Relaxed structures from a DFT study of these cases:
- a (111) superlattice of perovskite SrTiO3 and LaAlO3; 1 and 1 cation planes in turn, stress-free
- perovskite LaAlO3; stress-free

They can include metastable forms, forms that only their symmetry keeps from distorting, and reference structures, such as a clean host or a free molecule. Many lattices were held, and may come from another functional. Learned potentials proposed many of the starting structures, and made any amorphous part.

A crystal, started in the perovskite structure (4 Al, 4 La, 24 O, 4 Sr and 4 Ti atoms), loosely relaxed in PBEsol with the lattice free:
40
Lattice="7.6991 -0.0094 -0.0078 -0.0094 7.6417 -0.0035 -0.0078 -0.0035 7.6431" pbc="T T T"
O 2.038 0.026 1.638
O 5.883 3.842 1.633
O 3.835 1.973 1.826
O 7.68 5.789 1.821
Al 1.93 1.914 1.878
Ti 5.778 1.905 1.871
Ti 1.924 5.731 1.873
Al 5.775 5.73 1.873
O 0.026 1.836 1.96
O 3.871 5.652 1.954
O 1.902 3.804 2.108
O 5.747 7.62 2.103
La 0.004 0.01 3.779
Sr 3.855 -0.001 3.79
O 1.951 1.686 3.771
O 5.676 2.153 3.81
Sr 0 3.825 3.792
La 3.849 3.826 3.773
O 5.796 5.503 3.765
O 1.822 5.978 3.812
O 5.884 0.019 5.456
O 2.029 3.845 5.458
O 7.68 1.967 5.644
O 3.826 5.792 5.646
Ti 1.925 1.908 5.697
Al 5.775 1.908 5.696
Al 1.921 5.733 5.698
Ti 5.769 5.724 5.691
O 3.872 1.83 5.777
O 0.018 5.655 5.779
O 5.748 3.797 5.926
O 1.894 7.623 5.928
Sr 0.001 0.002 7.615
La 3.85 0.004 7.597
O 5.797 1.68 7.589
O 1.823 2.156 7.635
La -0.004 3.829 7.599
Sr 3.846 3.818 7.61
O 1.943 5.506 7.591
O 5.668 5.972 7.63

A crystal, started in the perovskite structure (AlLaSrTiO6), relaxed in PBEsol with the lattice free:
{"group": "I-4", "cell": {"a": 5.4, "c": 7.707}, "sites": [["Al", "2c", 0, 0.5, 0.25], ["La", "2a", 0, 0, 0], ["O", "4f", 0, 0.5, 0.0026], ["O", "8g", 0.2145, 0.7799, 0.2445], ["Sr", "2b", 0, 0, 0.5], ["Ti", "2d", 0, 0.5, 0.75]]}

A crystal, started in the perovskite structure (AlLaSrTiO6), relaxed in r2SCAN+rVV10 with the lattice free:
{"group": "I-4", "cell": {"a": 5.411, "c": 7.703}, "sites": [["Al", "2c", 0, 0.5, 0.25], ["La", "2a", 0, 0, 0], ["O", "4f", 0, 0.5, 0.003], ["O", "8g", 0.22, 0.7735, 0.2457], ["Sr", "2b", 0, 0, 0.5], ["Ti", "2d", 0, 0.5, 0.75]]}

A crystal, started in the perovskite structure (AlLaSrTiO6), relaxed in LDA with the lattice free:
{"group": "I-4", "cell": {"a": 5.354, "c": 7.642}, "sites": [["Al", "2c", 0, 0.5, 0.25], ["La", "2a", 0, 0, 0], ["O", "4f", 0, 0.5, 0.0028], ["O", "8g", 0.2153, 0.7787, 0.2451], ["Sr", "2b", 0, 0, 0.5], ["Ti", "2d", 0, 0.5, 0.75]]}
